Relaxed surfaces of Fe3Zn (Fm-3m)

Miller indices refer to the conventional cell with roughly a = 5.8 Å. A slab's termination, or an adsorbate's site, needn't be the most stable one. Unless it was free, the lattice is the bulk crystal's, which may come from another functional.

A (110) slab (15 Fe and 5 Zn atoms, net moment 37.8 μB), relaxed in RPBE:
20
Lattice="4.1468 0 0 0 5.8645 0 0 0 22.4336" pbc="T T F"
Zn 0 2.932 6.954
Fe 2.073 1.403 7.121
Fe 2.073 4.461 7.121
Fe 0 0 7.194
Fe 0 1.481 9.115
Fe 2.073 2.932 9.141
Fe 0 4.384 9.115
Zn 2.073 0 9.223
Fe 0 0 11.217
Fe 2.073 1.497 11.217
Zn 0 2.932 11.217
Fe 2.073 4.367 11.217
Zn 2.073 0 13.211
Fe 0 1.481 13.318
Fe 2.073 2.932 13.293
Fe 0 4.384 13.318
Fe 0 0 15.24
Fe 2.073 1.403 15.313
Fe 2.073 4.461 15.313
Zn 0 2.932 15.48

A (110) slab with H added as an adsorbate (30 Fe, 1 H and 10 Zn atoms, net moment 75.5 μB), relaxed in RPBE with the first 24 atoms held:
41
Lattice="4.1468 5.8645 0 -4.1468 5.8645 0 0 0 22.4336" pbc="T T F"
Zn 0 2.932 5.704
Zn 0 8.797 5.704
Fe 0 0 5.944
Fe -2.073 4.461 5.871
Fe 2.073 4.461 5.871
Fe 0 5.864 5.944
Fe -2.073 7.268 5.871
Fe 2.073 7.268 5.871
Fe 0 1.481 7.865
Fe -2.073 2.932 7.891
Fe 2.073 2.932 7.891
Fe 0 4.384 7.865
Fe 0 7.345 7.865
Fe 0 10.248 7.865
Zn -2.073 5.864 7.973
Zn 2.073 5.864 7.973
Fe 0 0 9.967
Zn 0 2.932 9.967
Fe -2.073 4.367 9.967
Fe 2.073 4.367 9.967
Fe 0 5.864 9.967
Fe -2.073 7.362 9.967
Fe 2.073 7.362 9.967
Zn 0 8.797 9.967
Zn -2.046 5.864 11.969
Zn 2.102 5.864 11.965
Fe 0.024 1.482 12.055
Fe -2.042 2.939 12.051
Fe 0.03 4.386 12.065
Fe 0.03 7.343 12.065
Fe -2.042 8.79 12.051
Fe 0.024 10.247 12.055
Fe -4.06 5.864 13.992
Fe 0.089 5.864 13.995
Fe -1.995 4.442 14.082
Fe 2.154 4.461 14.06
Fe -1.995 7.287 14.082
Fe 2.154 7.268 14.06
Zn 0.077 2.934 14.22
Zn 0.077 8.795 14.22
H -2.564 5.864 15.025

A (110) slab with N added as an adsorbate (30 Fe, 1 N and 10 Zn atoms, net moment 73.5 μB), relaxed in RPBE with the first 24 atoms held:
41
Lattice="4.1468 5.8645 0 -4.1468 5.8645 0 0 0 22.4336" pbc="T T F"
Zn 0 2.932 5.704
Zn 0 8.797 5.704
Fe 0 0 5.944
Fe -2.073 4.461 5.871
Fe 2.073 4.461 5.871
Fe 0 5.864 5.944
Fe -2.073 7.268 5.871
Fe 2.073 7.268 5.871
Fe 0 1.481 7.865
Fe -2.073 2.932 7.891
Fe 2.073 2.932 7.891
Fe 0 4.384 7.865
Fe 0 7.345 7.865
Fe 0 10.248 7.865
Zn -2.073 5.864 7.973
Zn 2.073 5.864 7.973
Fe 0 0 9.967
Zn 0 2.932 9.967
Fe -2.073 4.367 9.967
Fe 2.073 4.367 9.967
Fe 0 5.864 9.967
Fe -2.073 7.362 9.967
Fe 2.073 7.362 9.967
Zn 0 8.797 9.967
Fe 2.019 2.933 12.032
Fe -0.042 4.381 12.045
Zn -2.104 5.864 11.964
Zn 2.026 5.864 11.971
Fe -0.042 7.348 12.045
Fe 2.019 8.796 12.032
Fe -0.048 1.478 12.109
Fe -0.048 10.251 12.109
Fe -0.09 5.864 13.965
Fe 3.878 5.864 14.036
Fe -2.285 4.396 14.078
Fe 1.929 4.421 14.053
Fe -2.285 7.333 14.078
Fe 1.929 7.308 14.053
Zn -0.19 3.001 14.228
Zn -0.19 8.728 14.228
N -2.899 5.864 14.948

A (110) slab with N added as an adsorbate (30 Fe, 1 N and 10 Zn atoms, net moment 73.7 μB), relaxed in RPBE with the first 24 atoms held:
41
Lattice="4.1468 5.8645 0 -4.1468 5.8645 0 0 0 22.4336" pbc="T T F"
Zn 0 2.932 5.704
Zn 0 8.797 5.704
Fe 0 0 5.944
Fe -2.073 4.461 5.871
Fe 2.073 4.461 5.871
Fe 0 5.864 5.944
Fe -2.073 7.268 5.871
Fe 2.073 7.268 5.871
Fe 0 1.481 7.865
Fe -2.073 2.932 7.891
Fe 2.073 2.932 7.891
Fe 0 4.384 7.865
Fe 0 7.345 7.865
Fe 0 10.248 7.865
Zn -2.073 5.864 7.973
Zn 2.073 5.864 7.973
Fe 0 0 9.967
Zn 0 2.932 9.967
Fe -2.073 4.367 9.967
Fe 2.073 4.367 9.967
Fe 0 5.864 9.967
Fe -2.073 7.362 9.967
Fe 2.073 7.362 9.967
Zn 0 8.797 9.967
Zn -2.073 5.864 11.936
Fe -2.073 2.99 11.987
Zn 2.073 5.864 11.952
Fe -2.073 8.739 11.987
Fe -0.013 1.495 12.131
Fe 0.013 4.37 12.131
Fe 0.013 7.359 12.131
Fe -0.013 10.234 12.131
Fe 2.073 4.182 13.975
Fe -2.073 4.498 14.039
Fe -2.073 7.231 14.039
Fe 2.073 7.546 13.975
Fe 0.128 5.864 14.083
Fe 4.019 5.864 14.083
Zn 0 2.932 14.357
Zn 0 8.797 14.357
N 2.073 5.864 14.613

A (110) slab (30 Fe and 10 Zn atoms, net moment 75.8 μB), relaxed in RPBE with the first 24 atoms held:
40
Lattice="4.1468 5.8645 0 -4.1468 5.8645 0 0 0 22.4336" pbc="T T F"
Zn 0 2.932 5.704
Zn 0 8.797 5.704
Fe 0 0 5.944
Fe -2.073 4.461 5.871
Fe 2.073 4.461 5.871
Fe 0 5.864 5.944
Fe -2.073 7.268 5.871
Fe 2.073 7.268 5.871
Fe 0 1.481 7.865
Fe -2.073 2.932 7.891
Fe 2.073 2.932 7.891
Fe 0 4.384 7.865
Fe 0 7.345 7.865
Fe 0 10.248 7.865
Zn -2.073 5.864 7.973
Zn 2.073 5.864 7.973
Fe 0 0 9.967
Zn 0 2.932 9.967
Fe -2.073 4.367 9.967
Fe 2.073 4.367 9.967
Fe 0 5.864 9.967
Fe -2.073 7.362 9.967
Fe 2.073 7.362 9.967
Zn 0 8.797 9.967
Fe -2.073 2.933 12.049
Fe 2.073 2.932 12.049
Zn -2.073 5.864 11.964
Zn 2.073 5.864 11.964
Fe 0 1.48 12.066
Fe 0 4.384 12.066
Fe 0 7.345 12.066
Fe 0 10.249 12.066
Fe 0 0 13.986
Fe 0 5.864 13.986
Fe -2.073 4.47 14.073
Fe 2.073 4.47 14.073
Fe -2.073 7.259 14.073
Fe 2.073 7.259 14.073
Zn 0 2.932 14.225
Zn 0 8.797 14.225
